Relaxed structures: F-43m CdTe(110) on Fm-3m NaCl(100)

3 cells of CdTe(110) on 6 of NaCl(100), with [1-1-2] along [011]; the film is strained by +4.2% and −1.8% in the plane and −0.7% along its normal. The learned potential PET-MAD placed the film on the substrate, for up to three pairs of terminations. DFT then relaxed up to 6 Å on each side of the interface, with the rest of the substrate held and the rest of the film rigid, and the same atoms of each slab alone.

The interface (30 Cd, 42 Cl, 42 Na and 30 Te atoms), relaxed in r2SCAN+rVV10:
144
Lattice="7.8509 0 0 0 11.7764 0 0 0 56" pbc="T T F"
Cl 1.966 1.96 7.595
Cl 5.891 1.96 7.595
Cl 1.966 5.886 7.595
Cl 5.891 5.886 7.595
Cl 1.966 9.811 7.595
Cl 5.891 9.811 7.595
Na 0.003 -0.001 7.701
Na 3.929 -0.001 7.701
Na 0.003 3.925 7.701
Na 3.929 3.925 7.701
Na 0.003 7.85 7.701
Na 3.929 7.85 7.701
Cl 0.003 -0.001 10.44
Cl 3.928 -0.001 10.44
Na 1.974 1.968 10.409
Na 5.899 1.968 10.409
Cl 0.003 3.925 10.44
Cl 3.928 3.925 10.44
Na 1.974 5.893 10.409
Na 5.899 5.893 10.409
Cl 0.003 7.85 10.44
Cl 3.928 7.85 10.44
Na 1.974 9.819 10.409
Na 5.899 9.819 10.409
Na 0 0 13.207
Na 3.926 0 13.207
Cl 1.963 1.963 13.207
Cl 5.888 1.963 13.207
Na 0 3.925 13.207
Na 3.926 3.925 13.207
Cl 1.963 5.888 13.207
Cl 5.888 5.888 13.207
Na 0 7.851 13.207
Na 3.926 7.851 13.207
Cl 1.963 9.814 13.207
Cl 5.888 9.814 13.207
Cl 0 0 15.983
Cl 3.926 0 15.983
Na 1.963 1.963 15.983
Na 5.888 1.963 15.983
Cl 0 3.925 15.983
Cl 3.926 3.925 15.983
Na 1.963 5.888 15.983
Na 5.888 5.888 15.983
Cl 0 7.851 15.983
Cl 3.926 7.851 15.983
Na 1.963 9.814 15.983
Na 5.888 9.814 15.983
Na 0 0 18.758
Na 3.926 0 18.758
Cl 1.963 1.963 18.758
Cl 5.888 1.963 18.758
Na 0 3.925 18.758
Na 3.926 3.925 18.758
Cl 1.963 5.888 18.758
Cl 5.888 5.888 18.758
Na 0 7.851 18.758
Na 3.926 7.851 18.758
Cl 1.963 9.814 18.758
Cl 5.888 9.814 18.758
Cl 3.937 0 21.505
Na 1.956 1.951 21.525
Cl 0.007 3.928 21.524
Cl 3.922 3.924 21.55
Cl 3.925 7.847 21.528
Cl 0.008 7.854 21.524
Na 5.89 9.806 21.525
Na 5.894 1.974 21.58
Na 1.964 5.892 21.55
Na 5.888 5.883 21.562
Na 1.968 9.816 21.594
Cl 7.842 11.773 21.554
Na 3.938 0.007 24.203
Na 7.817 7.877 24.245
Cl 1.975 1.91 24.257
Na 0.047 3.92 24.253
Na 3.895 3.927 24.314
Cl 5.921 5.843 24.337
Na 3.963 7.827 24.27
Cl 5.867 9.81 24.285
Na 0.008 11.745 24.336
Cl 5.894 2.002 24.448
Cl 1.948 5.942 24.368
Cl 1.997 9.801 24.437
Te 1.711 3.77 27.484
Te 4.352 7.681 27.491
Te 6.955 11.606 27.505
Cd 7.173 2.504 28.155
Cd 1.964 6.434 28.156
Cd 4.566 10.345 28.174
Cd 2.876 2.833 29.847
Te 5.516 3.872 29.938
Cd 5.529 6.744 29.859
Te 0.298 7.804 29.937
Cd 0.29 10.679 29.858
Te 2.913 11.733 29.94
Cd 6.848 2.798 32.202
Te 1.624 3.853 32.2
Cd 1.614 6.724 32.202
Te 4.24 7.779 32.2
Cd 4.231 10.649 32.202
Te 6.857 11.704 32.2
Cd 2.923 2.798 34.492
Te 5.549 3.853 34.49
Cd 5.54 6.724 34.492
Te 0.315 7.779 34.49
Cd 0.306 10.649 34.492
Te 2.932 11.704 34.49
Cd 6.848 2.798 36.782
Te 1.624 3.853 36.781
Cd 1.614 6.724 36.782
Te 4.24 7.779 36.781
Cd 4.231 10.649 36.782
Te 6.857 11.704 36.781
Cd 2.923 2.798 39.073
Te 5.549 3.853 39.071
Cd 5.54 6.724 39.073
Te 0.315 7.779 39.071
Cd 0.306 10.649 39.073
Te 2.932 11.704 39.071
Cd 6.848 2.798 41.363
Te 1.624 3.853 41.362
Cd 1.614 6.724 41.363
Te 4.24 7.779 41.362
Cd 4.231 10.649 41.363
Te 6.857 11.704 41.362
Cd 2.923 2.798 43.654
Te 5.549 3.853 43.652
Cd 5.54 6.724 43.654
Te 0.315 7.779 43.652
Cd 0.306 10.649 43.654
Te 2.932 11.704 43.652
Te 1.595 3.888 45.906
Te 4.212 7.814 45.906
Te 6.829 11.739 45.906
Cd 6.816 2.843 46.014
Cd 1.582 6.769 46.014
Cd 4.199 10.694 46.014
Cd 3.286 2.481 47.619
Cd 5.903 6.407 47.619
Cd 0.669 10.332 47.619
Te 5.649 3.749 48.405
Te 0.415 7.675 48.405
Te 3.032 11.6 48.405

The strained slab of F-43m CdTe(110) alone (30 Cd and 30 Te atoms), relaxed in r2SCAN+rVV10:
60
Lattice="7.8509 0 0 0 11.7764 0 0 0 34.56" pbc="T T F"
Te 1.723 3.747 6.802
Te 4.341 7.673 6.803
Te 6.958 11.598 6.802
Cd 7.211 2.48 7.588
Cd 1.979 6.405 7.59
Cd 4.595 10.331 7.59
Cd 2.891 2.841 9.192
Cd 5.509 6.766 9.193
Cd 0.274 10.692 9.192
Te 5.52 3.887 9.302
Te 0.287 7.812 9.302
Te 2.903 11.739 9.302
Cd 6.848 2.798 11.554
Te 1.624 3.853 11.552
Cd 1.614 6.724 11.554
Te 4.24 7.779 11.552
Cd 4.231 10.649 11.554
Te 6.857 11.704 11.552
Cd 2.923 2.798 13.845
Te 5.549 3.853 13.843
Cd 5.54 6.724 13.845
Te 0.315 7.779 13.843
Cd 0.306 10.649 13.845
Te 2.932 11.704 13.843
Cd 6.848 2.798 16.135
Te 1.624 3.853 16.133
Cd 1.614 6.724 16.135
Te 4.24 7.779 16.133
Cd 4.231 10.649 16.135
Te 6.857 11.704 16.133
Cd 2.923 2.798 18.426
Te 5.549 3.853 18.424
Cd 5.54 6.724 18.426
Te 0.315 7.779 18.424
Cd 0.306 10.649 18.426
Te 2.932 11.704 18.424
Cd 6.848 2.798 20.716
Te 1.624 3.853 20.714
Cd 1.614 6.724 20.716
Te 4.24 7.779 20.714
Cd 4.231 10.649 20.716
Te 6.857 11.704 20.714
Cd 2.923 2.798 23.007
Te 5.549 3.853 23.005
Cd 5.54 6.724 23.007
Te 0.315 7.779 23.005
Cd 0.306 10.649 23.007
Te 2.932 11.704 23.005
Te 1.595 3.888 25.259
Te 4.212 7.814 25.259
Te 6.829 11.739 25.259
Cd 6.816 2.843 25.367
Cd 1.582 6.769 25.367
Cd 4.199 10.694 25.367
Cd 3.286 2.481 26.971
Cd 5.903 6.407 26.971
Cd 0.669 10.332 26.971
Te 5.649 3.749 27.758
Te 0.415 7.675 27.758
Te 3.032 11.6 27.758
